Relaxed structures: Fm-3m YSe(100) on F-43m InAs(100)

9 cells of YSe(100) on 8 of InAs(100), with [01-1] along [001]; the film is strained by +0.0% and +0.0% in the plane and +0.2% along its normal. The learned potential PET-MAD placed the film on the substrate, for up to three pairs of terminations. DFT then relaxed up to 6 Å on each side of the interface, with the rest of the substrate held and the rest of the film rigid, and the same atoms of each slab alone.

The interface (64 As, 64 In, 45 Se and 45 Y atoms), relaxed in r2SCAN+rVV10:
218
Lattice="8.6093 8.6093 0 -8.6093 8.6093 0 0 0 50.4" pbc="T T F"
In -4.298 4.301 6.947
In -8.603 8.605 6.947
In 0.006 8.605 6.947
In -4.298 12.91 6.947
As -1.806 4.308 7.072
As 1.816 4.307 7.072
As -6.111 8.613 7.072
As -2.489 8.612 7.072
As 2.499 8.613 7.072
As 6.12 8.612 7.072
As -1.806 12.917 7.072
As 1.816 12.917 7.072
In -2.152 2.154 8.672
In 2.153 2.156 8.673
In -6.457 6.458 8.672
In -2.151 6.461 8.673
In 2.152 6.458 8.672
In 6.458 6.461 8.673
In -2.152 10.763 8.672
In 2.153 10.765 8.673
As 0 2.145 10.208
As -4.305 6.45 10.208
As 0 6.464 10.209
As 4.304 6.45 10.208
As -4.304 10.768 10.209
As 0 10.755 10.208
As 4.305 10.768 10.209
As 0 15.073 10.209
In 0 0 11.718
In -4.305 4.305 11.718
In 0 4.305 11.718
In 4.305 4.305 11.718
In -4.305 8.609 11.718
In 0 8.609 11.718
In 4.305 8.609 11.718
In 0 12.914 11.718
As -2.152 4.305 13.239
As 2.152 4.305 13.239
As -6.457 8.609 13.239
As -2.152 8.609 13.239
As 2.152 8.609 13.239
As 6.457 8.609 13.239
As -2.152 12.914 13.239
As 2.152 12.914 13.239
In -2.152 2.152 14.761
In 2.152 2.152 14.761
In -6.457 6.457 14.761
In -2.152 6.457 14.761
In 2.152 6.457 14.761
In 6.457 6.457 14.761
In -2.152 10.762 14.761
In 2.152 10.762 14.761
As 0 2.152 16.283
As -4.305 6.457 16.283
As 0 6.457 16.283
As 4.305 6.457 16.283
As -4.305 10.762 16.283
As 0 10.762 16.283
As 4.305 10.762 16.283
As 0 15.066 16.283
In 0 0 17.805
In -4.305 4.305 17.805
In 0 4.305 17.805
In 4.305 4.305 17.805
In -4.305 8.609 17.805
In 0 8.609 17.805
In 4.305 8.609 17.805
In 0 12.914 17.805
As -2.152 4.305 19.327
As 2.152 4.305 19.327
As -6.457 8.609 19.327
As -2.152 8.609 19.327
As 2.152 8.609 19.327
As 6.457 8.609 19.327
As -2.152 12.914 19.327
As 2.152 12.914 19.327
In -2.152 2.152 20.849
In 2.152 2.152 20.849
In -6.457 6.457 20.849
In -2.152 6.457 20.849
In 2.152 6.457 20.849
In 6.457 6.457 20.849
In -2.152 10.762 20.849
In 2.152 10.762 20.849
As 0 2.152 22.371
As -4.305 6.457 22.371
As 0 6.457 22.371
As 4.305 6.457 22.371
As -4.305 10.762 22.371
As 0 10.762 22.371
As 4.305 10.762 22.371
As 0 15.066 22.371
In 0 0 23.893
In -4.305 4.305 23.893
In 0 4.305 23.893
In 4.305 4.305 23.893
In -4.305 8.609 23.893
In 0 8.609 23.893
In 4.305 8.609 23.893
In 0 12.914 23.893
As 6.46 8.608 25.324
As 2.129 4.296 25.411
As -2.128 4.366 25.391
As -6.469 8.607 25.357
As -2.128 12.85 25.391
As 2.129 12.919 25.411
As 2.16 8.607 25.48
As -2.162 8.609 25.556
In -2.131 2.151 26.78
In -2.131 15.065 26.779
In -6.493 6.526 26.893
In -6.493 10.688 26.892
In 2.101 6.422 27.003
In 2.101 10.791 27.001
In -2.131 6.375 27.123
In -2.131 10.841 27.123
As 4.453 6.17 28.36
As 4.453 11.056 28.359
As -0.163 1.817 28.525
As -0.162 15.39 28.525
As -4.493 6.188 28.555
As -4.495 11.037 28.555
As 0.034 6.438 28.728
As 0.035 10.769 28.728
In 1.196 4.023 29.149
In 1.197 13.183 29.148
In -3.624 8.613 29.205
In 3.775 8.614 29.176
Y -2.402 2.765 30.558
Y -2.402 14.44 30.554
Y -8.267 8.603 30.736
Y -5.343 5.67 31.32
Y -5.344 11.536 31.325
Y 0.484 5.763 31.621
Se 6.189 8.602 31.637
Y 0.484 11.442 31.621
Se -2.423 5.622 31.754
Se -5.43 8.603 31.78
Se 0.449 8.603 31.827
Se -2.423 11.583 31.755
Se 0.307 2.772 31.929
Se 3.422 5.747 31.859
Y -2.336 8.602 31.918
Se 3.421 11.459 31.861
Se 0.308 14.433 31.928
Y 3.233 8.602 32.081
Se -5.309 5.731 34.568
Se 0.441 5.721 34.624
Y 6.179 8.602 34.648
Se -5.309 11.474 34.568
Se 0.441 11.484 34.624
Y 0.429 2.839 34.719
Se -2.434 2.857 34.663
Y -2.438 5.737 34.658
Y 3.322 5.757 34.705
Se -8.179 8.602 34.65
Y -5.324 8.603 34.679
Se -2.45 8.602 34.716
Y 0.455 8.602 34.683
Y 3.321 11.448 34.705
Y -2.438 11.468 34.658
Se -2.434 14.348 34.663
Y 0.429 14.366 34.719
Se 3.325 8.602 34.807
Y -2.437 2.863 37.561
Se 0.433 2.863 37.561
Y -5.306 5.733 37.561
Se -2.437 5.733 37.561
Y 0.433 5.733 37.561
Se 3.303 5.733 37.561
Y -8.176 8.603 37.561
Se -5.306 8.603 37.561
Y -2.437 8.603 37.561
Se 0.433 8.603 37.561
Y 3.303 8.603 37.561
Se 6.173 8.603 37.561
Y -5.306 11.473 37.561
Se -2.437 11.473 37.561
Y 0.433 11.473 37.561
Se 3.303 11.473 37.561
Y -2.437 14.342 37.561
Se 0.433 14.342 37.561
Se -2.438 2.863 40.352
Se -5.307 5.733 40.352
Se 0.432 5.733 40.352
Se -8.177 8.602 40.352
Se -2.438 8.602 40.352
Se 3.302 8.602 40.352
Se -5.307 11.472 40.352
Se 0.432 11.472 40.352
Se -2.438 14.342 40.352
Y 0.432 2.861 40.499
Y -2.437 5.731 40.499
Y 3.302 5.731 40.499
Y -5.307 8.601 40.499
Y 0.432 8.601 40.499
Y 6.172 8.601 40.499
Y -2.437 11.471 40.499
Y 3.302 11.471 40.499
Y 0.432 14.341 40.499
Y -2.439 2.866 43.074
Y -5.309 5.736 43.074
Y 0.43 5.736 43.074
Y -8.179 8.605 43.074
Y -2.439 8.605 43.074
Y 3.3 8.605 43.074
Y -5.309 11.475 43.074
Y 0.43 11.475 43.074
Y -2.439 14.345 43.074
Se 0.43 2.865 43.473
Se -2.44 5.735 43.473
Se 3.3 5.735 43.473
Se -5.31 8.605 43.473
Se 0.43 8.605 43.473
Se 6.17 8.605 43.473
Se -2.44 11.475 43.473
Se 3.3 11.475 43.473
Se 0.43 14.345 43.473

The strained slab of Fm-3m YSe(100) alone (45 Se and 45 Y atoms), relaxed in r2SCAN+rVV10:
90
Lattice="8.6093 8.6093 0 -8.6093 8.6093 0 0 0 25.6" pbc="T T F"
Se 0.432 2.865 6.828
Se -2.437 5.735 6.827
Se 3.302 5.735 6.828
Se -5.308 8.605 6.828
Se 0.432 8.605 6.828
Se 6.172 8.605 6.827
Se -2.437 11.475 6.828
Se 3.302 11.475 6.827
Se 0.432 14.344 6.828
Y -2.438 2.866 7.286
Y -5.306 5.735 7.286
Y 0.433 5.735 7.286
Y -8.178 8.605 7.286
Y -2.438 8.605 7.286
Y 3.302 8.605 7.286
Y -5.307 11.475 7.286
Y 0.432 11.475 7.286
Y -2.438 14.345 7.286
Y 0.435 2.864 9.816
Y -2.437 5.733 9.815
Y 3.304 5.733 9.815
Y -5.304 8.603 9.816
Y 0.435 8.603 9.815
Y 6.173 8.602 9.815
Y -2.437 11.473 9.815
Y 3.304 11.473 9.815
Y 0.434 14.343 9.815
Se -2.435 2.863 10.026
Se -5.306 5.733 10.027
Se 0.433 5.733 10.026
Se -8.175 8.603 10.027
Se -2.435 8.603 10.027
Se 3.304 8.603 10.027
Se -5.306 11.473 10.027
Se 0.434 11.473 10.026
Se -2.436 14.342 10.027
Y -2.434 2.863 12.808
Se 0.435 2.864 12.808
Y -5.304 5.733 12.808
Se -2.434 5.733 12.808
Y 0.436 5.733 12.808
Se 3.305 5.733 12.808
Y -8.174 8.603 12.808
Se -5.304 8.603 12.808
Y -2.434 8.603 12.808
Se 0.436 8.603 12.808
Y 3.305 8.603 12.808
Se 6.175 8.603 12.808
Y -5.304 11.473 12.808
Se -2.434 11.473 12.808
Y 0.435 11.473 12.808
Se 3.305 11.473 12.808
Y -2.434 14.343 12.808
Se 0.435 14.343 12.808
Se -2.435 2.863 15.598
Se -5.305 5.733 15.598
Se 0.435 5.733 15.598
Se -8.175 8.603 15.598
Se -2.435 8.603 15.598
Se 3.304 8.603 15.598
Se -5.305 11.473 15.598
Se 0.435 11.473 15.598
Se -2.435 14.342 15.598
Y 0.435 2.862 15.746
Y -2.435 5.731 15.746
Y 3.305 5.731 15.746
Y -5.305 8.601 15.746
Y 0.435 8.601 15.746
Y 6.174 8.601 15.746
Y -2.435 11.471 15.746
Y 3.305 11.471 15.746
Y 0.435 14.341 15.746
Y -2.437 2.866 18.321
Y -5.307 5.736 18.321
Y 0.433 5.736 18.321
Y -8.177 8.606 18.321
Y -2.437 8.606 18.321
Y 3.303 8.606 18.321
Y -5.307 11.475 18.321
Y 0.433 11.475 18.321
Y -2.437 14.345 18.321
Se 0.432 2.866 18.72
Se -2.437 5.736 18.72
Se 3.302 5.736 18.72
Se -5.307 8.605 18.72
Se 0.432 8.605 18.72
Se 6.172 8.605 18.72
Se -2.437 11.475 18.72
Se 3.302 11.475 18.72
Se 0.432 14.345 18.72

The interface (64 As, 64 In, 45 Se and 45 Y atoms), relaxed in r2SCAN+rVV10:
218
Lattice="8.6093 8.6093 0 -8.6093 8.6093 0 0 0 51.84" pbc="T T F"
As 2.148 4.309 6.603
As -2.156 8.614 6.603
As 6.453 8.614 6.603
As 2.148 12.918 6.603
In 2.151 2.656 8.519
In 2.152 5.948 8.533
In -2.154 6.961 8.519
In 6.456 6.961 8.519
In -2.152 10.253 8.533
In 6.457 10.253 8.533
In 2.151 11.265 8.519
In 2.152 14.557 8.533
As 0.004 2.158 9.973
As -4.301 6.463 9.973
As -0.005 6.462 9.972
As 4.309 6.463 9.973
As -4.31 10.766 9.972
As 0.004 10.767 9.973
As 4.299 10.766 9.972
As -0.005 15.071 9.972
In -4.281 4.311 11.521
In -0.024 4.31 11.52
In -8.585 8.616 11.521
In -4.329 8.615 11.52
In 0.024 8.616 11.521
In 4.28 8.615 11.52
In -4.281 12.92 11.521
In -0.025 12.92 11.52
As -2.152 4.305 13.033
As 2.152 4.305 13.033
As -6.457 8.609 13.033
As -2.152 8.609 13.033
As 2.152 8.609 13.033
As 6.457 8.609 13.033
As -2.152 12.914 13.033
As 2.152 12.914 13.033
In -2.152 2.152 14.555
In 2.152 2.152 14.555
In -6.457 6.457 14.555
In -2.152 6.457 14.555
In 2.152 6.457 14.555
In 6.457 6.457 14.555
In -2.152 10.762 14.555
In 2.152 10.762 14.555
As 0 2.152 16.077
As -4.305 6.457 16.077
As 0 6.457 16.077
As 4.305 6.457 16.077
As -4.305 10.762 16.077
As 0 10.762 16.077
As 4.305 10.762 16.077
As 0 15.066 16.077
In 0 0 17.599
In -4.305 4.305 17.599
In 0 4.305 17.599
In 4.305 4.305 17.599
In -4.305 8.609 17.599
In 0 8.609 17.599
In 4.305 8.609 17.599
In 0 12.914 17.599
As -2.152 4.305 19.12
As 2.152 4.305 19.12
As -6.457 8.609 19.12
As -2.152 8.609 19.12
As 2.152 8.609 19.12
As 6.457 8.609 19.12
As -2.152 12.914 19.12
As 2.152 12.914 19.12
In -2.152 2.152 20.642
In 2.152 2.152 20.642
In -6.457 6.457 20.642
In -2.152 6.457 20.642
In 2.152 6.457 20.642
In 6.457 6.457 20.642
In -2.152 10.762 20.642
In 2.152 10.762 20.642
As 0 2.152 22.164
As -4.305 6.457 22.164
As 0 6.457 22.164
As 4.305 6.457 22.164
As -4.305 10.762 22.164
As 0 10.762 22.164
As 4.305 10.762 22.164
As 0 15.066 22.164
In 0 0 23.686
In -4.305 4.305 23.686
In 0 4.305 23.686
In 4.305 4.305 23.686
In -4.305 8.609 23.686
In 0 8.609 23.686
In 4.305 8.609 23.686
In 0 12.914 23.686
As -2.152 4.305 25.208
As 2.152 4.305 25.208
As -6.457 8.609 25.208
As -2.152 8.609 25.208
As 2.152 8.609 25.208
As 6.457 8.609 25.208
As -2.152 12.914 25.208
As 2.152 12.914 25.208
In 2.056 2.147 26.697
In -1.987 6.432 26.708
In -1.974 10.777 26.655
In 2.212 10.759 26.746
In 2.016 15.073 26.68
In -2.126 2.179 26.775
In 6.409 6.435 26.844
In 2.229 6.467 26.79
As -4.305 6.213 27.949
As -4.231 10.821 27.969
As 0.025 2.078 28.344
As 4.329 10.893 28.294
As 0.028 10.959 28.325
As -0.006 15.116 28.344
As 0.066 6.295 28.377
As 4.271 6.384 28.485
In -4.441 8.507 29.005
In 0.617 8.647 29.314
In 5.031 8.799 29.792
In 3.666 13.109 29.853
In -4.744 12.36 29.99
In 0.14 4.099 30.106
In 0.077 13.074 30.082
In 0.005 17.199 30.063
As -2.437 4.42 30.819
As 2.525 8.94 31.001
As -5.795 8.531 31.108
As -2.471 13.363 31.136
Y 3.85 6.379 31.5
Y 4.479 11.244 32.283
Y 1.785 2.552 32.395
Y 1.84 14.45 32.355
Y 7.221 8.346 32.888
Y -1.28 5.383 33.068
Y -1.324 11.743 33.094
Se -1.305 8.509 33.367
Se 1.671 5.614 33.459
Y -4.26 8.46 33.46
Se -1.173 2.526 33.579
Se -4.175 5.55 33.644
Y 1.587 8.598 33.561
Se -4.173 11.274 33.611
Se 1.685 11.507 33.571
Se 4.519 8.456 33.654
Se -7.183 8.547 33.834
Se -0.662 14.38 33.778
Se -1.197 5.595 36.297
Se -1.216 11.36 36.3
Y -1.2 2.719 36.42
Se 1.657 2.759 36.426
Y 1.683 5.64 36.371
Se 4.556 5.603 36.418
Se -4.081 8.469 36.406
Y -1.207 8.479 36.379
Se 1.642 8.495 36.435
Se 7.373 8.477 36.448
Y -4.09 11.347 36.42
Se 4.544 11.335 36.414
Y 1.666 11.36 36.411
Y -4.068 5.596 36.462
Y -6.946 8.487 36.54
Y 4.49 8.463 36.47
Y -1.179 14.231 36.475
Se 1.697 14.228 36.504
Se -1.206 2.74 39.326
Y 1.664 2.74 39.326
Se -4.076 5.61 39.326
Y -1.206 5.61 39.326
Se 1.664 5.61 39.326
Y 4.534 5.61 39.326
Se -6.946 8.48 39.326
Y -4.076 8.48 39.326
Se -1.206 8.48 39.326
Y 1.664 8.48 39.326
Se 4.534 8.48 39.326
Y 7.403 8.48 39.326
Se -4.076 11.35 39.326
Y -1.206 11.35 39.326
Se 1.664 11.35 39.326
Y 4.534 11.35 39.326
Se -1.206 14.219 39.326
Y 1.664 14.219 39.326
Se 1.663 2.74 42.116
Se -1.207 5.61 42.116
Se 4.533 5.61 42.116
Se -4.077 8.479 42.116
Se 1.663 8.479 42.116
Se 7.402 8.479 42.116
Se -1.207 11.349 42.116
Se 4.533 11.349 42.116
Se 1.663 14.219 42.116
Y -1.207 2.738 42.264
Y -4.077 5.608 42.264
Y 1.663 5.608 42.264
Y -6.946 8.478 42.264
Y -1.207 8.478 42.264
Y 4.533 8.478 42.264
Y -4.077 11.348 42.264
Y 1.663 11.348 42.264
Y -1.207 14.217 42.264
Y 1.661 2.743 44.839
Y -1.209 5.612 44.839
Y 4.531 5.612 44.839
Y -4.079 8.482 44.839
Y 1.661 8.482 44.839
Y 7.401 8.482 44.839
Y -1.209 11.352 44.839
Y 4.531 11.352 44.839
Y 1.661 14.222 44.839
Se -1.209 2.743 45.238
Se -4.079 5.612 45.238
Se 1.661 5.612 45.238
Se -6.949 8.482 45.238
Se -1.209 8.482 45.238
Se 4.53 8.482 45.238
Se -4.079 11.352 45.238
Se 1.661 11.352 45.238
Se -1.209 14.222 45.238
